Relaxed structures from a DFT study of an O vacancy near the interface of amorphous Al2O3 on amorphous InGaZnO4

They can include metastable forms and reference structures, such as a clean host or a free molecule. Learned potentials proposed many of the starting structures, and made any amorphous part.

A periodic cell (Al104Ga40In40O315Zn40, charge +1, net moment 1 μB), relaxed in HSE06:
539
Lattice="11 11 0 -11 11 0 0 0 25.6374" pbc="T T T"
O -3.417 9.434 0.17
O 7.583 9.446 0.2
O 0.266 20.924 0.212
Ga -2.654 3.744 0.273
O 5.565 7.228 0.308
O 0.224 9.873 0.251
Ga -2.772 14.614 0.416
In 2.595 3.942 0.469
In 2.589 15.002 0.512
O -5.3 7.186 0.66
Zn 6.876 11.177 0.709
Zn -7.445 11.519 0.681
Zn 3.463 11.597 0.684
Zn -4.07 11.143 0.784
Ga -5.28 16.402 0.909
O -2.023 5.328 1.045
In 3.572 7.569 1
O 1.414 7.673 1.035
Ga -5.319 5.327 1.129
In -0.029 6.107 1.135
In -7.435 7.548 1.085
In -1.623 9.016 1.072
O -4.998 14.148 1.111
O -1.986 16.233 1.104
In -0.055 17.096 1.127
O 1.368 18.681 1.098
In -1.601 20.076 1.088
O 3.871 5.42 1.166
O 5.785 14.271 1.252
O 3.825 16.435 1.279
O -1.902 2.68 1.593
Zn 0.006 2.88 1.617
O -7.677 9.779 1.581
O 3.308 9.863 1.586
O -7.888 13.209 1.615
O 2.987 13.255 1.635
O 0.403 0.954 1.716
O 0.356 11.902 1.748
O -1.988 13.585 1.724
Zn -0.068 13.85 1.666
Zn -9.558 9.639 1.825
Zn 1.441 9.663 1.835
O 0.962 4.462 2.144
O 0.923 15.45 2.143
O -5.256 11.268 2.331
O 5.793 11.297 2.348
O -1.343 7.491 2.518
O -2.267 10.533 2.462
O 8.787 10.588 2.458
Ga -5.204 13.093 2.548
O -1.351 18.513 2.506
Ga 5.809 13.114 2.617
O -4.627 16.628 2.718
O -4.621 5.576 2.89
Zn -2.561 5.783 2.924
Zn -2.566 16.782 2.923
O 4.312 7.726 2.994
O -6.71 7.693 3.089
Ga -0.695 11.258 3.094
Ga 10.364 11.294 3.075
Ga -8.149 13.02 3.417
Ga 2.808 13.037 3.448
Zn -2.131 2.856 3.513
O 0.368 9.693 3.481
In -6.759 9.863 3.491
In 4.251 9.9 3.47
O 0.384 20.709 3.473
O 1.082 6.713 3.638
Zn -2.179 13.835 3.622
O 1.066 17.695 3.683
O -3.886 13.023 3.837
O 7.185 13.053 3.817
O -6.403 13.688 3.842
Ga 1.381 4.876 3.939
O 4.574 13.656 3.904
Zn -5.973 15.694 3.886
Ga -0.26 18.946 3.942
Ga -0.254 7.938 3.958
Zn 4.994 15.676 4.027
Ga 1.328 15.857 3.964
In 7.37 10.919 4.149
O -8.126 11.343 4.106
O 2.864 11.356 4.119
O -1.691 4.557 4.245
Zn 2.906 7.12 4.21
In -3.634 10.897 4.198
O 1.643 3.011 4.33
In -4.985 7.335 4.325
In 6.006 7.344 4.266
O 1.553 13.996 4.333
O -1.69 15.55 4.268
Zn 2.88 18.092 4.286
O -5.001 9.391 4.44
O 6.012 9.395 4.401
O -0.874 1.462 4.467
O 3.241 5.188 4.505
O -0.938 12.41 4.499
O 3.192 16.15 4.573
O -3.11 6.901 5.04
Zn -9.421 10.172 5.036
Zn 1.583 10.164 5.029
O -3.112 17.911 4.964
O -8.056 8.823 5.126
O 2.97 8.826 5.088
O -4.813 15.236 5.449
O -2.248 10.046 5.52
O 8.75 10.089 5.49
Ga -5.272 13.426 5.473
O 6.167 15.197 5.545
Ga 5.659 13.41 5.55
Zn 0.15 2.976 5.667
O -0.361 8.095 5.744
Zn 0.12 13.973 5.709
O -0.387 19.11 5.729
O 0.892 4.932 5.854
O 6.526 11.875 5.934
O 0.852 15.932 5.901
In -2.762 16.032 5.947
In -2.734 4.997 5.96
O -4.412 11.9 5.978
O -5.984 6.83 6.129
O 5.049 6.857 6.102
In 2.818 4.056 6.345
In 2.77 15.09 6.438
In -1.23 11.525 6.507
In 9.777 11.559 6.478
In -2.367 19.242 6.54
In -2.335 8.215 6.599
O -6.842 13.343 6.555
O 4.101 13.353 6.616
Zn 0.303 6.539 6.737
O -10.188 10.746 6.732
O 0.828 10.739 6.737
Zn 0.26 17.56 6.743
In -7.153 8.307 6.942
In 3.859 8.314 6.918
O -1.262 2.628 7.016
O -1.272 13.593 7.045
Zn -8.245 11.962 7.103
Zn 2.713 11.953 7.133
O 1.509 2.558 7.171
O 1.481 13.564 7.213
O -6.854 10.404 7.299
O 4.134 10.406 7.298
Zn -5.355 5.411 7.398
O -1.581 6.297 7.38
Zn -5.367 16.427 7.367
O -1.64 17.332 7.367
O 1.743 7.713 7.617
O 1.711 18.717 7.633
In -4.631 10.82 7.69
In 6.364 10.83 7.676
O -3.565 4.449 7.789
O -3.94 8.817 7.825
O 7.059 8.831 7.797
O -3.593 15.433 7.759
Ga 0.825 9.319 7.946
Ga 0.816 20.338 7.95
O 4.003 4.512 7.986
O 8.438 11.442 8.133
O 4.001 15.519 8.05
O -2.559 11.418 8.166
In -2.922 13.559 8.491
In 8.089 13.566 8.496
Ga -6.575 13.737 8.539
Ga 4.408 13.725 8.583
O -0.859 9.066 8.684
O -4.919 12.891 8.66
O 6.08 12.9 8.657
O -0.863 20.09 8.703
In 0.257 3.041 8.803
In 0.23 14.036 8.843
Zn -2.432 5.521 9.019
O -6.81 8.338 9.033
O 4.207 8.335 9.018
Zn -2.491 16.531 9.005
O -7.666 12.199 9.109
O 3.329 12.179 9.133
Ga -7.12 10.24 9.193
Ga 3.884 10.23 9.192
O -5.069 6.124 9.291
O 5.947 6.123 9.272
O -9.021 9.8 9.372
O 1.98 9.783 9.374
O -0.042 1.129 9.577
O -1.564 3.789 9.627
Zn 2.28 7.612 9.582
In 6.306 8.156 9.636
O -0.043 12.121 9.611
O -1.597 14.804 9.63
Zn 2.261 18.622 9.598
In -4.707 8.15 9.656
O -5.317 10.391 9.81
O 5.698 10.388 9.793
O 1.687 3.926 9.997
In -1.634 10.915 9.999
In 9.374 10.912 9.966
O 1.672 14.925 10.019
Zn -9.333 11.549 10.149
Ga -1 7.915 10.189
Zn 1.668 11.526 10.168
O -2.667 18.067 10.248
Ga -1.011 18.924 10.195
O -2.651 7.051 10.251
Ga 4.73 5.306 10.365
O 0.518 6.956 10.425
O 4.52 14.439 10.398
O -6.46 14.452 10.361
Ga 4.7 16.299 10.358
O 0.501 17.96 10.439
Zn 6.143 12.242 10.558
Zn -4.871 12.257 10.557
O -2.919 12.487 10.607
O 8.093 12.481 10.595
O 3.248 6.438 10.768
O 3.221 17.431 10.777
Ga 2.885 3.043 11.161
Ga 2.86 14.042 11.194
O -1.248 9.379 11.357
O -1.254 20.391 11.359
In 1.244 5.36 11.599
In 1.224 16.364 11.615
In -1.805 2.845 11.693
O 2.179 12.443 11.745
O -8.814 12.455 11.726
In -1.823 13.849 11.705
O -7.607 9.348 11.87
O 3.402 9.359 11.864
O -5.555 5.926 12.035
O 5.466 5.934 12.034
Zn -3.451 6.254 11.971
Ga -6.769 7.511 12.001
Ga 4.25 7.523 11.992
O -5.099 8.476 11.969
O 5.914 8.489 11.98
Zn -3.44 17.27 11.98
O -0.058 3.734 12.181
O -0.066 14.72 12.196
O -5.739 12.217 12.251
O 5.282 12.212 12.258
O -2.87 4.5 12.423
Zn -5.988 10.326 12.395
Zn 5.02 10.327 12.417
O -2.865 15.516 12.433
O 2.86 4.271 12.502
O 2.828 15.268 12.536
O -0.847 1.162 12.849
O -0.863 12.138 12.843
Ga 0.98 1.325 13.093
Ga 0.961 12.301 13.098
O -2.693 7.731 13.248
Ga -1.203 8.922 13.155
Ga -1.198 19.936 13.154
Ga -8.709 9.109 13.343
Ga 2.295 9.103 13.332
O -2.678 18.733 13.259
Zn 4.364 4.905 13.436
Zn 4.36 15.892 13.434
O 3.282 7.348 13.523
O 0.557 8.266 13.454
O 3.265 18.342 13.535
O 0.557 19.275 13.47
O 0.638 5.594 13.689
Ga -5.058 13.039 13.702
Ga 5.951 13.035 13.714
O 0.6 16.597 13.703
Ga -4.309 8.421 13.771
Ga 6.708 8.43 13.78
O -3.211 13.189 13.836
Al 0.007 4 13.925
O -9.437 10.78 13.903
O 1.543 10.756 13.908
O 7.797 13.19 13.862
Al 0.003 14.988 13.942
O -5.125 14.841 14.043
O 5.874 14.838 14.042
Al -3.232 4.048 14.085
O -4.746 10.17 14.078
O 6.276 10.178 14.092
Al -3.238 15.05 14.088
O 1.021 2.635 14.361
O 0.993 13.602 14.374
Al 0.669 6.975 14.684
O -1.496 9.911 14.661
O 9.494 9.928 14.652
Al 0.669 17.979 14.697
In -1.702 12.035 14.808
In 9.317 12.051 14.822
O -1.509 3.885 14.866
O -1.521 14.846 14.871
O -3.528 5.557 15.069
O -7.886 9.227 15.124
O 3.138 9.236 15.11
O -3.513 16.564 15.075
O -5.261 7.59 15.231
O 5.76 7.598 15.242
Al -7.343 7.498 15.339
Al 3.666 7.509 15.33
O 4.147 5.702 15.363
O -5.689 12.44 15.376
O 5.322 12.433 15.391
O 4.131 16.684 15.369
O -0.775 7.217 15.647
Al 1.958 10.435 15.628
Al -9.033 10.468 15.627
Al -4.823 10.918 15.667
Al 6.209 10.924 15.681
O -0.758 18.249 15.679
Al -5.171 5.657 15.833
O 2.002 6.782 15.775
Al -5.156 16.68 15.838
O 1.995 17.756 15.797
O 3.085 3.421 15.862
O 3.075 14.388 15.868
Al 1.412 2.553 16.115
Al 2.502 5.072 16.136
Al -2.339 6.469 16.053
Al -1.152 8.944 16.139
Al 1.405 13.527 16.122
Al 2.491 16.039 16.141
Al -2.325 17.488 16.053
Al -1.154 19.988 16.143
O -3.193 11.311 16.228
O 7.832 11.306 16.265
O -8.743 12.02 16.305
O 2.231 11.986 16.309
O -0.456 1.89 16.446
O 0.723 4.282 16.402
O -2.812 8.207 16.38
O 8.196 8.221 16.385
O 0.52 9.621 16.356
Al 4.603 13.74 16.422
Al -6.387 13.767 16.402
O 0.705 15.254 16.382
O 0.506 20.697 16.353
O -0.472 12.857 16.486
Al -1.147 3.588 16.689
Al -1.146 14.573 16.684
O -5.456 9.742 16.806
O 5.57 9.752 16.819
O -5.237 15.093 16.785
O 5.743 15.075 16.795
Al -4.495 8.187 16.926
Al 6.52 8.194 16.939
O -2.073 5.144 17.229
O 8.077 13.815 17.248
O -2.048 16.145 17.217
O -7.031 7.667 17.318
O 3.994 7.674 17.309
O -2.917 13.81 17.265
O -4.372 6.361 17.381
O -4.351 17.367 17.4
Al -3.721 4.325 17.627
Al -3.707 15.332 17.627
O -8.238 10.202 17.721
O 2.761 10.165 17.721
Al -6.799 9.312 17.849
Al 4.222 9.316 17.841
Al -3.107 12.15 17.768
Al 7.901 12.171 17.796
O 2.618 5.24 17.904
O -6.681 12.942 17.92
O 4.286 12.9 17.932
O 2.592 16.193 17.915
Al 1.023 20.622 18.046
O 1.558 2.547 18.104
Al 1.024 9.542 18.051
Al 2.628 12.03 18.135
Al -8.333 12.072 18.134
O 1.535 13.513 18.104
Al 2.723 17.875 18.329
Al 2.794 6.893 18.378
O -0.83 9.035 18.446
O -0.84 20.124 18.442
O -0.698 3.493 18.529
Al 1.15 4.327 18.493
O -0.693 14.487 18.534
Al 1.125 15.286 18.529
O 1.375 18.979 18.509
O 1.408 7.939 18.619
Al -0.126 12.745 18.624
Al -0.093 1.805 18.682
O -4.285 8.474 18.714
O 6.74 8.478 18.73
O -4.511 11.532 18.666
O 6.487 11.557 18.704
O -1.69 11.76 18.739
O 0.855 11.133 18.826
O 9.337 11.839 18.758
O 0.11 5.739 18.866
O -10.14 11.195 18.854
O 0.145 16.771 18.88
Al -3.816 6.759 19.145
Al -1.541 5.034 19.211
Al -1.518 16.059 19.161
Al -3.771 17.777 19.158
Al -0.3 18.478 19.153
O -3.567 4.741 19.346
Al -0.311 7.407 19.258
O -3.499 15.753 19.341
O -2.029 17.847 19.309
O -2.076 6.821 19.355
Al -5.87 12.524 19.451
Al 5.09 12.512 19.472
O -6.457 9.352 19.65
O 4.572 9.352 19.634
Al -1.529 10.226 19.591
Al 9.512 10.318 19.62
Al -4.626 9.947 19.774
Al 6.395 9.958 19.779
O -7.614 11.905 19.885
O 3.313 11.89 19.902
O 3.543 6.76 19.987
O 3.383 17.73 19.974
O 1.938 4.258 20.303
O -5.101 6.384 20.341
O 1.781 15.168 20.348
O 0.372 12.812 20.433
O -5.011 13.839 20.446
O 5.947 13.816 20.443
O 0.484 1.921 20.469
O 6.054 6.409 20.459
O -3.005 10.084 20.486
O 8.011 10.207 20.468
Al -6.222 7.737 20.743
Al 0.951 11.117 20.69
Al -10.014 11.211 20.719
Al 4.91 7.768 20.788
Al 6.111 15.638 20.773
O -1.239 4.694 20.939
O 2.111 9.7 20.879
O -8.91 9.782 20.86
Al -7.233 10.495 20.934
Al 3.754 10.467 20.874
O -5.38 11.363 20.904
O 5.516 11.352 20.937
Al -4.711 15.651 20.86
O -1.162 15.73 20.901
O 0.076 18.663 20.883
O 0.104 7.422 20.986
O -0.546 10.22 21.012
Al 2.831 16.422 21.032
Al 3.005 5.461 21.056
O -0.552 21.41 21.072
Al 1.369 3.026 21.436
O -4.867 8.759 21.471
O 6.23 8.848 21.453
Al 1.14 13.952 21.456
O 4.292 15.535 21.64
Al -0.147 17.049 21.642
Al 1.657 8.079 21.739
Al -4.424 12.694 21.733
Al 6.623 12.711 21.738
Al 1.637 19.206 21.747
O 4.462 4.667 21.769
Al 0.073 5.727 21.789
O -7.46 8.163 22.027
O 1.847 6.258 22.125
O 3.694 8.18 22.082
Al -3.409 9.473 22.085
Al 7.598 9.724 22.106
O 1.625 17.222 22.076
O -2.684 13.067 22.233
O 8.227 13.423 22.217
Al -1.879 14.728 22.211
O -3.542 15.637 22.248
O -3.875 4.838 22.306
Al -2.154 4.225 22.385
O 0.954 11.352 22.502
O -9.964 11.47 22.535
O -8.242 13.458 22.479
O 2.56 13.456 22.532
O 0.498 3.979 22.608
O -7.112 10.912 22.744
O -0.039 14.463 22.666
Al -0.412 10.092 22.801
O -1.949 8.925 22.901
O 3.772 10.798 22.904
Al 4.071 14.309 22.899
Al -6.789 14.357 22.929
Al -0.383 21.325 22.863
O 9.041 9.252 22.998
O 7.132 11.258 22.967
O -1.285 17.217 22.981
O -1.217 5.874 23.079
O -3.931 10.956 23.09
O 5.442 13.134 23.067
O -5.344 13.325 23.113
O 0.766 8.765 23.243
Al -8.497 11.865 23.302
Al 2.333 11.867 23.326
O 0.688 19.841 23.259
O -6.018 6.406 23.627
Al -6.89 7.873 23.644
Al 3.882 9.02 23.566
Al -4.478 5.717 23.727
Al -5.65 10.765 23.738
Al 5.452 11.247 23.677
Al -1.648 18.705 23.746
Al -1.74 7.374 23.768
Al -2.608 12.087 23.757
Al 8.635 12.7 23.82
Al -3.14 16.409 23.815
O 5.502 9.405 24.134
O -1.102 11.257 24.106
O -3.345 18.178 24.128
O -1.679 3.524 24.176
O -3.445 7.102 24.185
O -5.66 9.072 24.238
O 10.001 11.587 24.155
O -1.909 15.059 24.207
Al 0.113 3.916 24.293
Al -0.114 14.844 24.364
O -6.867 14.441 24.686
O 4.071 14.483 24.656
O 2.835 8.447 24.786
O 2.798 19.054 24.76
Al 6.571 8.274 25.025
Al 1.001 8.415 25.011
O -8.836 11.534 24.953
O 2.015 11.653 24.988
Al -5.254 13.546 25.011
Al 1.027 19.414 25.016
O -4.348 4.558 25.102
O -3.439 12.859 25.117
Al 5.701 13.73 25.144
O -4.212 15.681 25.105
O 0.968 15.97 25.145
O 1.014 5.127 25.178
O -0.756 7.64 25.213
Al -4.452 8.179 25.18
O -5.782 11.748 25.21
O 7.46 12.993 25.154
O -0.74 18.688 25.25
O 0.611 2.577 25.321
O 5.165 11.907 25.303
O 0.059 13.441 25.341
Al 0.449 0.755 25.485
Al 0.278 11.683 25.512
